Relaxed point defects in LiGe3P3 (Pbam)

Each is one defect in a periodic cell, named by the atoms that it adds and removes. Nearby atoms may have rearranged, and its site needn't be the most stable one. Unless it was free, the lattice is the bulk crystal's, which may come from another functional.

Ge in place of one P atom (Ge37Li12P35, charge -1), relaxed in r2SCAN:
84
Lattice="-9.9828 0 0 0 0 -10.8536 0 -15.9494 0" pbc="T T T"
Ge -4.646 -14.313 -10.851
P -9.727 -9.927 -10.852
Li -2.908 -6.874 -10.851
Ge -0.604 -1.618 -10.851
Ge -6.156 -13.678 -9.067
P -2.96 -4.487 -9.051
P -7.945 -3.478 -9.05
P -8.012 -15.089 -9.007
P -2.022 -12.462 -9.037
P -7.044 -11.49 -9.029
Ge -1.173 -10.293 -9.042
P -2.985 -8.839 -9.047
P -7.001 -7.123 -9.049
Ge -8.805 -5.659 -9.048
Ge -3.812 -2.299 -9.047
P -1.992 -0.853 -9.034
Ge -3.512 -12.005 -7.25
Li -2.125 -14.801 -7.226
Ge -9.42 -14.327 -7.221
P -4.766 -14.007 -7.216
Ge -8.53 -11.935 -7.239
P -9.737 -9.902 -7.23
Ge -4.382 -9.609 -7.246
Li -7.082 -9.138 -7.243
Li -2.902 -6.866 -7.237
Ge -5.602 -6.352 -7.238
P -0.25 -6.032 -7.239
Ge -6.478 -3.952 -7.239
Ge -1.493 -4.021 -7.235
P -5.242 -1.935 -7.237
Ge -0.603 -1.632 -7.225
Li -7.895 -1.104 -7.23
P -7.991 -15.082 -5.425
Ge -6.174 -13.618 -5.425
P -2.059 -12.457 -5.424
P -7.067 -11.457 -5.424
Ge -1.18 -10.285 -5.425
P -2.995 -8.833 -5.423
P -7 -7.119 -5.432
Ge -8.805 -5.655 -5.429
P -2.96 -4.502 -5.43
P -7.94 -3.475 -5.429
Ge -3.816 -2.318 -5.428
P -2.009 -0.861 -5.429
Li -2.126 -14.802 -3.627
Ge -9.422 -14.324 -3.636
P -4.765 -14.009 -3.633
Ge -3.512 -12.006 -3.605
Ge -8.527 -11.934 -3.611
P -9.734 -9.9 -3.619
Ge -4.384 -9.609 -3.609
Li -7.082 -9.137 -3.617
Li -2.903 -6.866 -3.611
Ge -5.603 -6.354 -3.616
P -0.25 -6.033 -3.62
Ge -6.478 -3.953 -3.613
Ge -1.49 -4.019 -3.622
P -5.241 -1.936 -3.619
Ge -0.602 -1.629 -3.625
Li -7.894 -1.104 -3.624
P -8.017 -15.091 -1.843
Ge -6.158 -13.685 -1.786
P -2.021 -12.462 -1.812
P -7.04 -11.494 -1.817
Ge -1.173 -10.292 -1.811
P -2.987 -8.839 -1.798
P -7.002 -7.124 -1.813
Ge -8.805 -5.658 -1.81
P -2.958 -4.487 -1.812
P -7.945 -3.478 -1.809
Ge -3.811 -2.3 -1.808
P -1.992 -0.854 -1.822
Li -1.985 -14.796 0.001
Ge -9.367 -14.333 -0.001
Ge -3.516 -12.085 -0.001
Ge -8.49 -11.943 0.001
Ge -4.36 -9.665 0
Li -7.055 -9.156 -0.001
Ge -5.6 -6.358 0
P -0.253 -6.03 -0.003
Ge -6.473 -3.956 0
Ge -1.489 -4.014 -0.001
P -5.247 -1.926 -0.002
Li -7.899 -1.087 -0.001

P in place of one Li atom (Ge36Li11P37, charge +2), loosely relaxed in r2SCAN:
84
Lattice="-9.9828 0 0 0 0 -10.8536 0 -15.9494 0" pbc="T T T"
Ge -3.588 -12.083 -10.852
Ge -8.635 -11.92 -10.851
Ge -4.463 -9.679 -10.852
Ge -0.3 -1.934 -10.85
P -4.86 -14.079 -10.848
Li -2.864 -6.972 -10.846
P -1.757 -0.893 -9.207
Ge -6.277 -13.649 -9.06
P -7.168 -11.489 -9.054
P -6.951 -7.085 -9.052
Ge -8.75 -5.624 -9.056
Ge -3.755 -2.217 -9.1
P -8.075 -15.155 -9.002
P -2.121 -12.537 -9.045
Ge -1.275 -10.349 -9.03
P -3.064 -8.884 -9.043
P -2.912 -4.398 -9.039
P -7.881 -3.438 -9.047
P -4.843 -14.046 -7.251
Ge -6.382 -3.914 -7.254
P -5.16 -1.864 -7.26
Li -2.142 -14.733 -7.155
Ge -9.452 -14.326 -7.19
Ge -3.601 -12.03 -7.249
Ge -8.584 -11.937 -7.211
P -9.834 -9.941 -7.228
Ge -4.47 -9.628 -7.241
Li -7.17 -9.069 -7.232
Li -2.833 -6.917 -7.203
Ge -5.549 -6.339 -7.237
P -0.209 -5.936 -7.246
Ge -1.425 -3.916 -7.242
Ge -0.477 -1.512 -7.154
Li -7.763 -1.142 -7.176
P -8.016 -15.106 -5.428
Ge -6.232 -13.631 -5.425
P -2.158 -12.506 -5.422
P -7.096 -11.455 -5.423
Ge -1.272 -10.337 -5.423
P -3.072 -8.878 -5.42
P -6.975 -7.066 -5.437
Ge -8.758 -5.581 -5.435
P -2.879 -4.413 -5.437
P -7.837 -3.417 -5.429
Ge -3.764 -2.261 -5.432
P -1.99 -0.759 -5.433
Li -2.137 -14.731 -3.702
Ge -9.446 -14.332 -3.664
Ge -0.475 -1.52 -3.711
Li -7.759 -1.146 -3.687
P -4.847 -14.049 -3.597
Ge -3.616 -12.029 -3.603
Ge -8.581 -11.94 -3.636
P -9.829 -9.942 -3.619
Ge -4.477 -9.618 -3.609
Li -7.17 -9.06 -3.641
Li -2.831 -6.915 -3.646
Ge -5.543 -6.343 -3.631
P -0.209 -5.939 -3.625
Ge -6.373 -3.919 -3.604
Ge -1.425 -3.918 -3.629
P -5.158 -1.86 -3.607
P -8.072 -15.161 -1.848
Ge -6.276 -13.656 -1.785
P -2.129 -12.534 -1.808
P -7.164 -11.497 -1.786
Ge -1.277 -10.347 -1.823
P -3.067 -8.88 -1.801
P -6.945 -7.085 -1.823
Ge -8.747 -5.626 -1.817
P -2.913 -4.389 -1.834
P -7.873 -3.444 -1.822
Ge -3.751 -2.209 -1.764
P -1.751 -0.889 -1.656
P -1.736 -15.162 -0.008
Ge -9.324 -14.376 -0.003
P -9.858 -9.941 0
Li -7.132 -9.072 -0.009
Ge -5.549 -6.323 -0.003
P -0.177 -6.099 -0.012
Ge -1.451 -4.133 -0.01
Ge -6.415 -3.914 -0.002
P -5.213 -1.852 -0.006
Li -7.746 -1.114 0

P in place of one Li atom (Ge36Li11P37, charge -2), loosely relaxed in r2SCAN:
84
Lattice="-9.9828 0 0 0 0 -10.8536 0 -15.9494 0" pbc="T T T"
Li -2.951 -6.841 -10.85
Ge -9.527 -14.303 -10.835
P -4.64 -14.125 -10.844
Ge -8.544 -11.892 -10.834
P -9.724 -9.817 -10.834
Ge -4.383 -9.711 -10.83
Li -7.058 -9.204 -10.775
Ge -5.62 -6.361 -10.828
P -0.243 -6.103 -10.826
Ge -1.461 -4.08 -10.818
Ge -6.512 -3.977 -10.827
P -5.246 -1.988 -10.841
Ge -0.582 -1.697 -10.764
Li -7.878 -1.012 -10.786
Ge -6.17 -13.536 -9.097
P -7.986 -15.015 -9.017
P -1.962 -12.441 -9.012
P -7.104 -11.379 -8.991
Ge -1.17 -10.235 -9.03
P -3.012 -8.82 -9.044
P -6.99 -7.146 -9.018
Ge -8.805 -5.701 -9.023
P -2.954 -4.542 -9.03
P -7.968 -3.509 -9.019
Ge -3.803 -2.352 -9.03
P -2.009 -0.879 -9.034
Li -2.122 -14.813 -7.352
Ge -9.375 -14.306 -7.196
P -4.762 -13.923 -7.241
Ge -3.472 -11.96 -7.246
Ge -8.564 -11.875 -7.202
P -9.757 -9.832 -7.208
Ge -4.369 -9.589 -7.215
Li -7.062 -9.176 -7.21
Li -2.915 -6.866 -7.219
Ge -5.593 -6.36 -7.215
P -0.257 -6.083 -7.22
Ge -1.481 -4.059 -7.221
Ge -6.488 -3.975 -7.218
P -5.239 -1.969 -7.225
Ge -0.607 -1.662 -7.242
Li -7.864 -1.011 -7.238
P -7.909 -15.019 -5.417
Ge -6.135 -13.505 -5.407
P -2.035 -12.409 -5.414
P -7.091 -11.372 -5.411
Ge -1.172 -10.231 -5.39
P -2.998 -8.8 -5.38
P -6.986 -7.141 -5.417
Ge -8.807 -5.7 -5.414
P -2.959 -4.54 -5.419
P -7.969 -3.508 -5.421
Ge -3.82 -2.357 -5.408
P -2.006 -0.902 -5.432
Li -2.06 -14.71 -3.989
Ge -0.589 -1.693 -3.652
Ge -9.359 -14.312 -3.621
P -4.706 -14.002 -3.616
Ge -3.459 -11.984 -3.565
Ge -8.507 -11.895 -3.572
P -9.717 -9.842 -3.589
Ge -4.399 -9.611 -3.591
Li -7.075 -9.164 -3.64
Ge -5.614 -6.361 -3.594
P -0.244 -6.097 -3.606
Ge -1.474 -4.079 -3.614
Ge -6.513 -3.977 -3.605
P -5.249 -1.985 -3.594
Li -7.863 -1.027 -3.6
Li -2.934 -6.841 -3.546
P -8.006 -15.062 -1.77
Ge -6.13 -13.653 -1.757
P -1.89 -12.37 -1.819
P -7.016 -11.46 -1.769
Ge -1.2 -10.15 -1.782
P -3.064 -8.767 -1.767
P -6.996 -7.158 -1.79
Ge -8.808 -5.705 -1.788
P -2.91 -4.634 -1.792
P -7.975 -3.512 -1.791
Ge -3.836 -2.467 -1.79
P -1.96 -1.047 -1.765
P -2.406 -14.987 -1.543
Ge -3.391 -12.095 -0.01

P in place of one Li atom (Ge36Li11P37, charge +1, atomic moments summing to 0.5 μB), loosely relaxed in r2SCAN:
84
Lattice="-9.9828 0 0 0 0 -10.8536 0 -15.9494 0" pbc="T T T"
P -4.838 -14.032 -10.779
Ge -3.559 -12.033 -10.803
P -9.834 -9.89 -10.791
Ge -4.444 -9.627 -10.811
Li -7.777 -1.154 -10.846
Ge -9.322 -14.349 -10.652
Ge -8.643 -11.897 -10.745
P -1.668 -14.918 -10.234
Ge -3.738 -2.227 -9.191
P -1.676 -0.971 -9.249
P -6.976 -7.117 -9.123
Ge -8.762 -5.639 -9.14
P -2.867 -4.397 -9.15
P -7.892 -3.461 -9.139
Ge -6.231 -13.599 -8.975
P -2.101 -12.423 -8.969
P -7.154 -11.452 -8.968
Ge -1.261 -10.228 -8.962
P -3.064 -8.787 -9.001
P -7.982 -15.143 -8.896
Ge -6.393 -3.944 -7.354
P -5.163 -1.903 -7.358
Li -7.162 -9.092 -7.258
Ge -5.556 -6.363 -7.328
P -0.205 -5.985 -7.327
Ge -1.405 -3.959 -7.324
P -4.813 -13.989 -7.163
Ge -3.581 -11.971 -7.162
P -9.811 -9.903 -7.15
Ge -4.453 -9.563 -7.193
Li -2.865 -6.829 -7.186
Ge -0.467 -1.578 -7.204
Li -2.111 -14.698 -7.149
Ge -9.415 -14.34 -7.123
Ge -8.589 -11.922 -7.143
Li -7.762 -1.147 -7.096
P -2.902 -4.483 -5.562
P -6.963 -7.099 -5.518
Ge -8.752 -5.623 -5.523
P -7.835 -3.462 -5.522
Ge -3.768 -2.312 -5.534
P -1.991 -0.822 -5.51
P -2.136 -12.476 -5.35
Ge -1.261 -10.298 -5.355
P -3.058 -8.836 -5.367
P -8.01 -15.1 -5.329
Ge -6.23 -13.61 -5.341
P -7.111 -11.441 -5.343
Ge -0.567 -1.665 -3.751
Li -7.152 -9.088 -3.678
Ge -5.548 -6.371 -3.703
P -0.188 -6.035 -3.72
Ge -6.387 -3.966 -3.705
Ge -1.452 -4.044 -3.734
P -5.176 -1.933 -3.714
Li -7.892 -1.221 -3.676
Li -2.186 -14.845 -3.57
Ge -9.479 -14.328 -3.581
Ge -8.604 -11.935 -3.558
P -9.811 -9.91 -3.558
Ge -4.461 -9.602 -3.56
Li -2.861 -6.867 -3.592
P -4.854 -14.016 -3.507
Ge -3.589 -12.006 -3.523
P -6.949 -7.118 -1.893
Ge -8.749 -5.658 -1.904
P -2.921 -4.536 -1.927
P -7.867 -3.484 -1.91
Ge -3.731 -2.334 -1.923
P -1.896 -0.908 -1.915
Ge -1.262 -10.298 -1.76
P -3.058 -8.836 -1.759
P -8.132 -15.126 -1.724
Ge -6.301 -13.634 -1.695
P -2.081 -12.485 -1.744
P -7.191 -11.48 -1.705
Ge -0.4 -1.817 -0.261
Li -7.125 -9.105 -0.06
Ge -5.567 -6.36 -0.067
P -0.184 -6.091 -0.097
Ge -1.427 -4.1 -0.147
Ge -6.414 -3.948 -0.082
P -5.176 -1.914 -0.132
Li -2.894 -6.853 -0.01

P in place of one Li atom (Ge36Li11P37, charge -1, atomic moments summing to 0.5 μB), relaxed in r2SCAN:
84
Lattice="-9.9828 0 0 0 0 -10.8536 0 -15.9494 0" pbc="T T T"
Ge -4.381 -9.656 -10.852
P -9.739 -9.839 -10.849
Li -7.069 -9.168 -10.802
Li -2.943 -6.846 -10.827
Ge -5.61 -6.361 -10.817
P -0.223 -6.114 -10.807
Ge -1.45 -4.103 -10.779
Ge -6.49 -3.97 -10.81
P -5.217 -1.976 -10.804
Li -7.847 -1.048 -10.834
Ge -0.529 -1.757 -10.702
Ge -6.201 -13.565 -9.089
Ge -1.192 -10.253 -9.052
P -7.99 -15.054 -9.05
P -2.003 -12.451 -9.049
P -7.116 -11.414 -9.047
P -3.012 -8.815 -9.049
P -6.982 -7.139 -9.005
Ge -8.79 -5.688 -9.001
P -2.944 -4.554 -8.992
P -7.941 -3.496 -8.996
Ge -3.775 -2.357 -8.994
P -1.976 -0.899 -9.005
Li -2.112 -14.812 -7.366
P -4.774 -13.938 -7.262
Ge -3.487 -11.962 -7.262
Ge -9.386 -14.321 -7.238
Ge -8.563 -11.898 -7.239
P -9.759 -9.863 -7.242
Ge -4.389 -9.59 -7.24
Li -7.082 -9.152 -7.215
Li -2.904 -6.86 -7.226
Ge -5.587 -6.363 -7.197
P -0.232 -6.082 -7.192
Ge -1.468 -4.07 -7.184
Ge -6.469 -3.975 -7.189
P -5.226 -1.967 -7.202
Ge -0.608 -1.673 -7.197
Li -7.872 -1.064 -7.239
P -7.942 -15.042 -5.443
Ge -6.165 -13.538 -5.434
P -2.045 -12.421 -5.435
P -7.09 -11.399 -5.443
Ge -1.185 -10.241 -5.426
P -3.007 -8.804 -5.42
P -6.984 -7.135 -5.397
Ge -8.788 -5.679 -5.388
P -2.949 -4.537 -5.384
P -7.937 -3.489 -5.39
Ge -3.805 -2.358 -5.389
P -2.008 -0.891 -5.396
Li -2.15 -14.72 -3.88
Ge -0.557 -1.693 -3.651
Ge -9.382 -14.318 -3.645
P -4.754 -13.957 -3.631
Ge -3.482 -11.96 -3.605
Ge -8.538 -11.896 -3.621
P -9.738 -9.847 -3.626
Ge -4.4 -9.583 -3.614
Li -7.089 -9.143 -3.63
Li -2.929 -6.831 -3.596
Ge -5.607 -6.364 -3.574
P -0.229 -6.083 -3.584
Ge -1.455 -4.069 -3.593
Ge -6.486 -3.972 -3.572
P -5.223 -1.969 -3.574
Li -7.841 -1.053 -3.628
P -7.988 -15.062 -1.822
Ge -6.18 -13.595 -1.804
P -1.944 -12.357 -1.838
P -7.073 -11.432 -1.813
Ge -1.203 -10.148 -1.807
P -3.049 -8.748 -1.795
P -6.996 -7.149 -1.773
Ge -8.795 -5.686 -1.767
P -2.902 -4.572 -1.767
P -7.956 -3.493 -1.77
Ge -3.824 -2.426 -1.761
P -1.875 -1.112 -1.719
P -2.328 -15.045 -1.393
Ge -9.491 -14.338 -0.037
P -4.749 -14.032 -0.012
Ge -3.442 -12.047 -0.028
Ge -8.572 -11.906 -0.024

P in place of one Ge atom (Ge35Li12P37, charge -1), loosely relaxed in r2SCAN:
84
Lattice="-9.9828 0 0 0 0 -10.8536 0 -15.9494 0" pbc="T T T"
P -0.271 -6.029 -10.851
Li -1.729 -14.676 -10.85
P -4.717 -14.009 -10.849
Li -2.88 -6.883 -10.844
Ge -8.766 -11.905 -10.659
P -7.921 -15.142 -9.106
Ge -6.148 -13.6 -9.056
P -2.009 -12.421 -9.081
Ge -1.201 -10.192 -9.096
Ge -8.806 -5.674 -9.052
P -2.958 -4.479 -9.053
P -7.927 -3.497 -9.05
Ge -3.796 -2.292 -9.054
P -1.982 -0.827 -9.051
P -6.978 -11.429 -9.013
P -3.067 -8.816 -9.021
P -7.005 -7.145 -9.049
Ge -9.376 -14.301 -7.322
P -9.744 -9.914 -7.259
Li -2.098 -14.802 -7.219
P -4.734 -14.025 -7.221
Ge -3.493 -12.007 -7.25
Ge -8.472 -11.912 -7.245
Ge -4.432 -9.638 -7.216
Li -7.098 -9.154 -7.205
Li -2.911 -6.869 -7.226
Ge -5.605 -6.381 -7.236
P -0.251 -6.028 -7.239
Ge -6.452 -3.97 -7.243
Ge -1.491 -4.017 -7.243
P -5.232 -1.94 -7.242
Ge -0.601 -1.628 -7.245
Li -7.897 -1.184 -7.222
P -7.977 -15.091 -5.465
Ge -6.163 -13.616 -5.415
P -2.032 -12.478 -5.427
P -7.07 -11.461 -5.361
Ge -1.173 -10.29 -5.437
P -2.994 -8.846 -5.429
P -7.012 -7.129 -5.431
Ge -8.808 -5.657 -5.427
P -2.951 -4.497 -5.434
P -7.915 -3.486 -5.43
Ge -3.806 -2.316 -5.429
P -1.997 -0.857 -5.438
Li -7.889 -1.221 -3.754
Li -2.123 -14.812 -3.625
Ge -9.376 -14.381 -3.61
P -4.752 -13.989 -3.588
Ge -8.545 -11.961 -3.553
Ge -3.484 -11.991 -3.605
P -9.749 -9.924 -3.623
Ge -4.414 -9.618 -3.64
Li -7.102 -9.174 -3.603
Li -2.9 -6.868 -3.623
Ge -5.605 -6.378 -3.62
P -0.253 -6.03 -3.619
Ge -6.454 -3.967 -3.61
Ge -1.491 -4.017 -3.616
P -5.233 -1.935 -3.622
Ge -0.602 -1.624 -3.624
P -7.882 -15.24 -1.835
Ge -6.189 -13.615 -1.765
P -2.005 -12.407 -1.784
Ge -1.176 -10.188 -1.775
P -3.034 -8.804 -1.84
P -7.001 -7.142 -1.814
Ge -8.808 -5.676 -1.801
P -2.959 -4.48 -1.813
P -7.934 -3.496 -1.811
Ge -3.796 -2.292 -1.812
P -1.982 -0.828 -1.82
P -7.202 -11.517 -1.664
P -9.022 -14.522 -0.079
Ge -3.514 -11.975 -0.007
Ge -4.416 -9.584 -0.022
P -9.841 -9.536 -0.013
Li -7.126 -9.202 -0.026
Ge -5.599 -6.387 0.001
Ge -6.452 -3.97 -0.004
Ge -1.486 -3.998 -0.002
P -5.232 -1.934 -0.008
Ge -0.588 -1.611 -0.006
Li -7.911 -1.238 -0.047

P in place of one Ge atom (Ge71Li24P73, charge +1), relaxed in r2SCAN:
168
Lattice="-9.9828 0 10.8536 -9.9828 0 -10.8536 0 -15.9494 0" pbc="T T T"
Ge -11.175 -10.316 -9.031
Ge -8.788 -5.646 -9.044
Ge -9.399 -14.303 -7.254
Li -12.117 -14.845 -7.228
Ge -8.505 -11.92 -7.221
P -9.74 -9.91 -7.237
Li -7.079 -9.066 -7.203
Li -12.864 -6.846 -7.228
P -10.213 -6.024 -7.237
Ge -11.45 -4.011 -7.235
Ge -10.59 -1.616 -7.234
Li -7.919 -1.232 -7.172
P -7.968 -15.103 -5.477
Ge -6.167 -13.632 -5.436
P -12.019 -12.489 -5.427
P -7.03 -11.457 -5.423
Ge -11.157 -10.306 -5.421
P -12.965 -8.849 -5.425
P -6.977 -7.11 -5.424
Ge -8.785 -5.653 -5.427
P -12.915 -4.492 -5.428
P -7.905 -3.483 -5.423
Ge -13.788 -2.318 -5.429
P -11.985 -0.851 -5.426
Li -12.058 -14.836 -3.605
Ge -9.372 -14.344 -3.639
P -14.716 -14.028 -3.615
P -4.752 -14.032 -3.624
Ge -13.473 -12.007 -3.609
Ge -3.515 -12.018 -3.624
Ge -8.498 -11.944 -3.615
P -9.719 -9.921 -3.622
Ge -14.358 -9.613 -3.612
Ge -4.382 -9.616 -3.618
Li -7.079 -9.097 -3.608
Li -12.856 -6.844 -3.616
Ge -15.555 -6.355 -3.616
Ge -5.58 -6.353 -3.608
P -10.212 -6.033 -3.621
Ge -16.422 -3.958 -3.617
Ge -11.447 -4.017 -3.619
Ge -6.446 -3.955 -3.605
P -15.203 -1.935 -3.613
P -5.226 -1.93 -3.615
Ge -10.576 -1.619 -3.622
Li -7.88 -1.154 -3.62
P -7.976 -15.108 -1.818
Ge -16.105 -13.604 -1.798
Ge -6.171 -13.646 -1.806
P -11.988 -12.476 -1.812
P -2.056 -12.49 -1.803
P -7.028 -11.464 -1.807
P -17.008 -11.449 -1.821
Ge -11.142 -10.289 -1.812
P -12.953 -8.837 -1.813
P -2.988 -8.849 -1.806
P -16.968 -7.109 -1.811
P -6.988 -7.12 -1.808
Ge -8.792 -5.656 -1.809
P -12.912 -4.499 -1.81
P -2.929 -4.477 -1.804
P -17.887 -3.476 -1.809
P -7.923 -3.482 -1.805
Ge -13.773 -2.322 -1.808
Ge -3.801 -2.302 -1.801
P -11.969 -0.861 -1.805
P -1.986 -0.843 -1.798
P -17.972 -15.026 -1.726
Li -12.04 -14.836 0.002
Li -1.901 -14.746 0.001
Ge -9.376 -14.335 0.001
P -19.098 -14.217 0.002
P -14.686 -13.999 0.002
P -4.742 -14.041 0.003
Ge -13.441 -11.988 0.001
Ge -3.529 -12.013 0.001
Ge -18.417 -11.884 0.001
Ge -8.498 -11.937 0.002
P -19.739 -9.953 0.002
P -9.719 -9.914 0.001
Ge -14.341 -9.603 0.003
Ge -4.391 -9.612 0.002
Li -7.086 -9.1 -0.001
Li -17.036 -9.047 -0.002
Li -12.857 -6.842 0.003
Li -2.889 -6.843 0.004
Ge -15.561 -6.357 0
Ge -5.586 -6.358 0
P -10.214 -6.042 0.001
P -0.227 -6.028 0.001
Ge -16.421 -3.959 0.003
Ge -11.444 -4.025 0
Ge -6.453 -3.958 0.003
Ge -1.462 -4.016 0
P -15.196 -1.938 0.001
P -5.233 -1.93 0.001
Ge -10.565 -1.633 0.001
Ge -0.588 -1.631 0
Li -17.87 -1.224 -0.001
Li -7.877 -1.145 -0.002
P -17.971 -15.026 1.727
P -7.978 -15.109 1.82
Ge -16.105 -13.603 1.8
Ge -6.172 -13.647 1.809
P -11.987 -12.476 1.814
P -2.056 -12.49 1.804
P -7.029 -11.466 1.812
P -17.007 -11.448 1.823
Ge -11.142 -10.289 1.813
P -12.951 -8.836 1.816
P -2.988 -8.85 1.809
P -16.967 -7.11 1.812
P -6.988 -7.12 1.81
Ge -8.792 -5.656 1.809
P -12.913 -4.499 1.809
P -2.929 -4.477 1.804
P -17.889 -3.476 1.812
P -7.925 -3.481 1.807
Ge -13.772 -2.321 1.81
Ge -3.8 -2.302 1.802
P -11.969 -0.86 1.806
P -1.984 -0.843 1.799
Li -12.059 -14.835 3.611
Ge -9.373 -14.345 3.641
P -14.715 -14.025 3.618
P -4.752 -14.035 3.626
Ge -13.471 -12.005 3.612
Ge -3.516 -12.02 3.624
Ge -8.498 -11.946 3.62
P -9.719 -9.922 3.624
Ge -14.357 -9.611 3.614
Ge -4.382 -9.618 3.623
Li -7.08 -9.097 3.606
Li -12.857 -6.843 3.623
Ge -15.555 -6.354 3.617
Ge -5.579 -6.352 3.61
P -10.213 -6.033 3.622
Ge -16.421 -3.958 3.62
Ge -11.448 -4.017 3.617
Ge -6.45 -3.955 3.608
P -15.204 -1.934 3.613
P -5.226 -1.932 3.614
Ge -10.578 -1.618 3.623
Li -7.881 -1.155 3.618
Ge -6.167 -13.634 5.437
P -12.017 -12.488 5.43
P -7.029 -11.458 5.427
Ge -11.156 -10.305 5.425
P -12.964 -8.849 5.428
P -6.978 -7.109 5.426
Ge -8.787 -5.654 5.429
P -12.916 -4.492 5.427
P -7.907 -3.483 5.427
Ge -13.788 -2.317 5.428
P -11.987 -0.85 5.427
P -7.969 -15.104 5.479
Li -12.119 -14.844 7.233
Ge -8.505 -11.92 7.223
P -9.74 -9.909 7.241
Li -7.08 -9.066 7.2
Li -12.866 -6.846 7.234
P -10.216 -6.024 7.239
Ge -11.452 -4.01 7.234
Ge -10.592 -1.615 7.235
Li -7.92 -1.233 7.169
Ge -9.401 -14.303 7.256
Ge -11.175 -10.315 9.035
Ge -8.789 -5.645 9.044

One Li vacancy (Ge72Li23P72, charge -1), relaxed in r2SCAN:
167
Lattice="-9.9828 0 10.8536 -9.9828 0 -10.8536 0 -15.9494 0" pbc="T T T"
Ge -11.171 -10.294 -9.042
Ge -8.801 -5.649 -9.044
Li -12.08 -14.813 -7.225
Ge -9.373 -14.327 -7.233
Ge -8.505 -11.93 -7.234
P -9.742 -9.913 -7.238
Li -7.084 -9.105 -7.234
Li -12.885 -6.838 -7.229
P -10.232 -6.028 -7.236
Ge -11.464 -4.008 -7.234
Ge -10.594 -1.61 -7.227
Li -7.889 -1.123 -7.24
P -7.969 -15.088 -5.429
Ge -6.167 -13.621 -5.434
P -12.037 -12.464 -5.427
P -7.043 -11.45 -5.424
Ge -11.166 -10.289 -5.424
P -12.973 -8.828 -5.423
P -6.996 -7.109 -5.428
Ge -8.803 -5.647 -5.427
P -12.931 -4.49 -5.427
P -7.937 -3.47 -5.429
Ge -13.799 -2.313 -5.425
P -11.991 -0.854 -5.417
Li -12.08 -14.799 -3.58
Ge -9.379 -14.33 -3.62
P -14.732 -13.997 -3.607
P -4.75 -14.002 -3.617
Ge -13.483 -11.988 -3.598
Ge -3.523 -11.987 -3.621
Ge -8.511 -11.929 -3.615
P -9.737 -9.906 -3.62
Ge -14.37 -9.598 -3.608
Ge -4.392 -9.59 -3.62
Li -7.091 -9.101 -3.618
Li -12.881 -6.842 -3.602
Ge -15.578 -6.345 -3.615
Ge -5.604 -6.341 -3.615
P -10.23 -6.031 -3.619
Ge -11.468 -4.013 -3.611
Ge -16.448 -3.95 -3.617
Ge -6.473 -3.943 -3.616
P -15.226 -1.932 -3.62
P -5.238 -1.929 -3.616
Ge -10.607 -1.623 -3.591
Li -7.904 -1.12 -3.611
P -17.957 -15.079 -1.805
P -7.987 -15.085 -1.803
Ge -16.145 -13.616 -1.78
Ge -6.188 -13.625 -1.811
P -11.984 -12.484 -1.825
P -2.062 -12.469 -1.808
P -17.029 -11.444 -1.806
P -7.049 -11.447 -1.806
Ge -11.171 -10.294 -1.813
P -12.98 -8.838 -1.798
P -2.991 -8.827 -1.811
P -16.982 -7.117 -1.81
P -7.003 -7.109 -1.807
Ge -8.807 -5.644 -1.808
P -12.925 -4.486 -1.796
P -2.944 -4.49 -1.809
P -17.912 -3.476 -1.804
P -7.941 -3.466 -1.808
Ge -13.787 -2.305 -1.815
Ge -3.814 -2.314 -1.807
P -2.008 -0.852 -1.81
P -12.023 -0.813 -1.833
Li -2.102 -14.813 0.002
Ge -19.362 -14.321 0.002
Ge -9.467 -14.343 0.002
P -14.714 -14.058 0.001
P -4.761 -14.005 0.002
Ge -13.433 -12.072 0.002
Ge -3.529 -11.99 0.002
Ge -18.492 -11.923 0.003
Ge -8.529 -11.938 0.003
P -19.73 -9.91 0.001
P -9.745 -9.903 0
Ge -14.357 -9.673 0.002
Ge -4.389 -9.59 0.003
Li -17.049 -9.114 0
Li -7.098 -9.107 0
Li -12.878 -6.841 0.001
Li -2.901 -6.84 0.002
Ge -15.58 -6.355 -0.001
Ge -5.604 -6.342 0
P -10.239 -5.996 0.001
P -0.245 -6.033 0.001
Ge -16.438 -3.953 0
Ge -11.446 -3.951 -0.001
Ge -1.476 -4.015 -0.002
Ge -6.476 -3.945 0.001
P -15.216 -1.936 0.001
P -5.241 -1.929 0.001
Ge -0.606 -1.615 0
Ge -10.645 -1.491 0.003
Li -17.864 -1.121 0
Li -7.923 -1.118 0.001
P -17.956 -15.079 1.808
P -7.986 -15.085 1.806
Ge -16.143 -13.616 1.782
Ge -6.189 -13.624 1.815
P -11.98 -12.485 1.825
P -2.061 -12.468 1.809
P -17.028 -11.444 1.81
P -7.05 -11.447 1.811
Ge -11.171 -10.294 1.815
P -12.98 -8.837 1.8
P -2.99 -8.827 1.814
P -16.983 -7.117 1.811
P -7.003 -7.109 1.808
Ge -8.808 -5.644 1.808
P -12.924 -4.487 1.796
P -2.943 -4.49 1.808
P -17.912 -3.476 1.806
P -7.941 -3.466 1.811
Ge -13.786 -2.306 1.817
Ge -3.813 -2.313 1.808
P -2.008 -0.851 1.811
P -12.023 -0.813 1.838
Li -12.089 -14.804 3.595
Ge -9.38 -14.331 3.622
P -14.73 -13.996 3.61
P -4.751 -14.003 3.622
Ge -13.48 -11.988 3.599
Ge -3.522 -11.988 3.622
Ge -8.513 -11.929 3.621
P -9.738 -9.905 3.622
Ge -14.37 -9.599 3.612
Ge -4.392 -9.591 3.623
Li -7.092 -9.101 3.618
Li -12.881 -6.842 3.605
Ge -15.579 -6.346 3.614
Ge -5.604 -6.341 3.615
P -10.229 -6.032 3.621
Ge -16.448 -3.951 3.618
Ge -11.468 -4.014 3.61
Ge -6.473 -3.943 3.618
P -15.226 -1.933 3.62
P -5.238 -1.929 3.616
Ge -10.606 -1.624 3.593
Li -7.905 -1.12 3.611
P -7.969 -15.089 5.431
Ge -6.168 -13.62 5.438
P -12.036 -12.465 5.428
P -7.046 -11.45 5.429
Ge -11.166 -10.289 5.428
P -12.973 -8.829 5.424
P -6.996 -7.109 5.429
Ge -8.802 -5.647 5.427
P -12.931 -4.491 5.426
P -7.937 -3.47 5.431
Ge -13.799 -2.314 5.426
P -11.991 -0.854 5.418
Li -12.08 -14.813 7.23
Ge -9.373 -14.328 7.236
Ge -8.506 -11.931 7.24
P -9.743 -9.914 7.241
Li -7.085 -9.105 7.234
Li -12.885 -6.838 7.232
P -10.232 -6.028 7.237
Ge -11.464 -4.009 7.231
Ge -10.594 -1.611 7.227
Li -7.889 -1.122 7.239
Ge -11.172 -10.294 9.047
Ge -8.8 -5.649 9.043
